Relaxed crystal structures

LiNH2 (P-421m), relaxed in vdW-DF3-opt2:
{"group": "P-42_1m", "cell": {"a": 3.593, "c": 4.635}, "sites": [["Li", "2a", 0, 0, 0], ["N", "2c", 0, 0.5, 0.226], ["H", "4e", 0.1548, 0.6548, 0.3711]]}

LiNH2 (P21212), relaxed in vdW-DF3-opt2:
{"group": "P2_12_12", "cell": {"a": 3.756, "b": 3.388, "c": 4.752}, "sites": [["Li", "2a", 0, 0, -0.0365], ["N", "2b", 0, 0.5, 0.2226], ["H", "4c", 0.1069, 0.7003, 0.3633]]}

KNH2 (P21/m), relaxed in vdW-DF3-opt2:
{"group": "P2_1/m", "cell": {"a": 4.535, "b": 3.71, "c": 6.143, "beta": 95.72}, "sites": [["K", "2e", 0.2224, 0.25, 0.3108], ["N", "2e", 0.2763, 0.25, 0.7635], ["H", "4f", 0.3036, 0.0356, 0.8714]]}

Li2(NH3)2Te (P-3m1), relaxed in vdW-DF3-opt2:
{"group": "P-3m1", "cell": {"a": 4.743, "c": 8.115}, "sites": [["Te", "1a", 0, 0, 0], ["Li", "2d", "1/3", "2/3", 0.0845], ["N", "2d", "1/3", "2/3", 0.3346], ["H", "6i", 0.2161, 0.7839, 0.3774]]}

KBa(NH)(NH2) (P21/m), relaxed in vdW-DF3-opt2:
{"group": "P2_1/m", "cell": {"a": 4.248, "b": 4.229, "c": 11.513, "beta": 90.16}, "sites": [["K", "2e", 0.056, 0.25, 0.1364], ["Ba", "2e", 0.2508, 0.25, 0.6115], ["N", "2e", 0.2574, 0.25, 0.388], ["N", "2e", 0.3197, 0.25, 0.8892], ["H", "2e", 0.3756, 0.25, 0.3086], ["H", "4f", 0.4532, 0.0636, 0.9199]]}

KSr(NH)(NH2) (P21/m), relaxed in vdW-DF3-opt2:
{"group": "P2_1/m", "cell": {"a": 4.005, "b": 3.896, "c": 12.003, "beta": 86.75}, "sites": [["K", "2e", 0.1644, 0.25, 0.1551], ["Sr", "2e", 0.2331, 0.25, 0.6028], ["N", "2e", 0.2408, 0.25, 0.3966], ["N", "2e", 0.3151, 0.25, 0.8763], ["H", "2e", 0.4002, 0.25, 0.3254], ["H", "4f", 0.3167, 0.048, 0.9323]]}

Li2(NH3)2Te (C2/m), relaxed in vdW-DF3-opt2:
{"group": "C2/m", "cell": {"a": 8.033, "b": 5.066, "c": 6.872, "beta": 108.72}, "sites": [["Li", "4i", 0.2929, 0, 0.8686], ["N", "4i", 0.3374, 0, 0.592], ["H", "4i", 0.2638, 0, 0.4384], ["H", "8j", 0.0814, 0.3379, 0.3831], ["Te", "2a", 0, 0, 0]]}

Na2(NH3)2Te (C2/m), relaxed in vdW-DF3-opt2:
{"group": "C2/m", "cell": {"a": 8.837, "b": 5.401, "c": 7.404, "beta": 114.02}, "sites": [["Na", "4i", 0.285, 0, 0.8601], ["N", "4i", 0.3294, 0, 0.56], ["H", "4i", 0.2565, 0, 0.4099], ["H", "8j", 0.4051, 0.1526, 0.59], ["Te", "2a", 0, 0, 0]]}

Li2(NH3)2AsH (C2), relaxed in vdW-DF3-opt2:
{"group": "C2", "cell": {"a": 6.863, "b": 6.312, "c": 6.987, "beta": 121.97}, "sites": [["As", "2a", 0, 0.97, 0], ["H", "2a", 0, 0.2146, 0], ["Li", "4c", 0.2056, -0.1652, 0.8099], ["N", "4c", 0.3091, 0.0096, 0.6389], ["H", "4c", 0.2255, 0.0103, 0.4641], ["H", "4c", 0.3099, 0.164, 0.6893], ["H", "4c", 0.4791, 0.9703, 0.7016]]}

Li2(NH3)2AsH (P1), relaxed in vdW-DF3-opt2:
{"group": "P1", "cell": {"a": 4.404, "b": 4.859, "c": 6.862, "alpha": 114.37, "beta": 109.53, "gamma": 87.72}, "sites": [["As", "1a", 0.03, 0.97, 0], ["H", "1a", 0.7603, 0.1341, 0.0861], ["Li", "1a", 0.3914, 0.0694, 0.806], ["Li", "1a", 0.9739, 0.5761, 0.1531], ["N", "1a", 0.3181, 0.3352, 0.6424], ["N", "1a", 0.6944, 0.7021, 0.3524], ["H", "1a", 0.2447, 0.2383, 0.4655], ["H", "1a", 0.7787, 0.8074, 0.5296], ["H", "1a", 0.1417, 0.4679, 0.6871], ["H", "1a", 0.54, 0.8404, 0.2945], ["H", "1a", 0.5249, 0.4852, 0.7056], ["H", "1a", 0.552, 0.5048, 0.305]]}

Li2(NH3)Te (C2/m), relaxed in vdW-DF3-opt2:
{"group": "C2/m", "cell": {"a": 7.967, "b": 4.753, "c": 11.632, "beta": 113.52}, "sites": [["Te", "4i", 0.0627, 0, 0.8248], ["Li", "4i", 0.3444, 0, 0.7437], ["Li", "4i", 0.7781, 0, 0.9136], ["N", "4i", 0.3606, 0, 0.5705], ["H", "4i", 0.2802, 0, 0.4761], ["H", "8j", 0.4455, 0.1725, 0.5884]]}

Li2(NH3)Te (P21/c), relaxed in vdW-DF3-opt2:
{"group": "P2_1/a", "cell": {"a": 8.136, "b": 4.605, "c": 11.567, "beta": 116.77}, "sites": [["Te", "4e", 0.0492, -0.0204, 0.8184], ["Li", "4e", 0.3236, 0.0168, 0.7295], ["Li", "4e", 0.7771, 0.0116, 0.9116], ["N", "4e", 0.1542, 0.2188, 0.5502], ["H", "4e", 0.0631, 0.1668, 0.4559], ["H", "4e", 0.2315, 0.3884, 0.5436], ["H", "4e", 0.0763, 0.3033, 0.5919]]}

Li2(NH3)Te (P3m1), relaxed in vdW-DF3-opt2:
{"group": "P3m1", "cell": {"a": 4.604, "c": 6.119}, "sites": [["Te", "1a", 0, 0, 0], ["Li", "1b", "1/3", "2/3", 0.1913], ["Li", "1c", "2/3", "1/3", 0.9465], ["N", "1b", "1/3", "2/3", 0.5175], ["H", "3d", 0.2155, 0.7845, 0.5875]]}
